Relaxed structures from a DFT study of an adlayer of (CH3)3CN on Si-terminated tetragonal WSi2(112)

They can include metastable forms and reference structures, such as a clean host or a free molecule. Learned potentials proposed many of the starting structures, and made any amorphous part.

A slab (Si80W32), relaxed in rev-vdW-DF2 with the first 64 atoms held:
112
Lattice="12.8777 0 0 -0.055 12.8776 0 0 0 27.5" pbc="T T F"
Si 3.079 3.092 6
Si 9.518 3.092 6
Si 6.285 6.311 6
Si 12.723 6.311 6
Si 3.051 9.531 6
Si 9.49 9.531 6
Si 6.257 12.75 6
Si 12.696 12.75 6
Si 5.51 2.3 6.67
Si 11.949 2.3 6.67
Si 2.277 5.519 6.67
Si 8.715 5.519 6.67
Si 5.482 8.739 6.67
Si 11.921 8.739 6.67
Si 2.249 11.958 6.67
Si 8.688 11.958 6.67
W 1.479 1.485 7.322
W 7.918 1.485 7.322
W 4.685 4.705 7.322
W 11.123 4.705 7.322
W 1.451 7.924 7.322
W 7.89 7.924 7.322
W 4.657 11.144 7.322
W 11.096 11.144 7.322
Si 3.887 0.671 7.973
Si 10.326 0.671 7.973
Si 0.654 3.89 7.973
Si 7.093 3.89 7.973
Si 3.86 7.109 7.973
Si 10.299 7.109 7.973
Si 0.626 10.329 7.973
Si 7.065 10.329 7.973
Si 3.085 3.098 8.643
Si 9.524 3.098 8.643
Si 6.29 6.317 8.643
Si 12.729 6.317 8.643
Si 3.057 9.537 8.643
Si 9.496 9.537 8.643
Si 6.263 12.756 8.643
Si 12.702 12.756 8.643
W 5.493 2.283 9.294
W 11.932 2.283 9.294
W 2.26 5.503 9.294
W 8.699 5.503 9.294
W 5.465 8.722 9.294
W 11.904 8.722 9.294
W 2.232 11.941 9.294
W 8.671 11.941 9.294
Si 1.462 1.469 9.946
Si 7.901 1.469 9.946
Si 4.668 4.688 9.946
Si 11.107 4.688 9.946
Si 1.435 7.907 9.946
Si 7.874 7.907 9.946
Si 4.64 11.127 9.946
Si 11.079 11.127 9.946
Si 3.893 0.676 10.616
Si 10.332 0.676 10.616
Si 0.66 3.896 10.616
Si 7.099 3.896 10.616
Si 3.866 7.115 10.616
Si 10.304 7.115 10.616
Si 0.632 10.335 10.616
Si 7.071 10.335 10.616
W 3.077 3.09 11.265
W 9.516 3.09 11.265
W 6.282 6.31 11.266
W 12.721 6.31 11.265
W 3.049 9.529 11.266
W 9.488 9.529 11.265
W 6.255 12.749 11.265
W 12.694 12.749 11.266
Si 5.509 2.295 11.88
Si 11.948 2.294 11.88
Si 2.276 5.514 11.88
Si 8.715 5.514 11.88
Si 5.482 8.733 11.88
Si 11.921 8.733 11.88
Si 2.248 11.953 11.879
Si 8.687 11.953 11.88
Si 1.449 1.469 12.762
Si 7.887 1.47 12.762
Si 4.654 4.689 12.764
Si 11.093 4.689 12.763
Si 1.421 7.908 12.762
Si 7.86 7.908 12.762
Si 4.627 11.128 12.763
Si 11.065 11.128 12.763
W 3.922 0.701 13.181
W 10.361 0.701 13.181
W 0.689 3.92 13.181
W 7.128 3.92 13.181
W 3.894 7.139 13.181
W 10.333 7.14 13.181
W 0.661 10.359 13.181
W 7.1 10.359 13.181
Si 3.042 3.101 13.881
Si 9.482 3.1 13.881
Si 6.249 6.319 13.881
Si 12.687 6.32 13.881
Si 3.015 9.539 13.881
Si 9.454 9.54 13.881
Si 6.221 12.759 13.881
Si 12.661 12.758 13.881
Si 5.432 2.492 14.385
Si 11.874 2.489 14.385
Si 2.199 5.711 14.385
Si 8.64 5.709 14.386
Si 5.407 8.928 14.385
Si 11.843 8.931 14.386
Si 2.175 12.147 14.385
Si 8.611 12.15 14.386
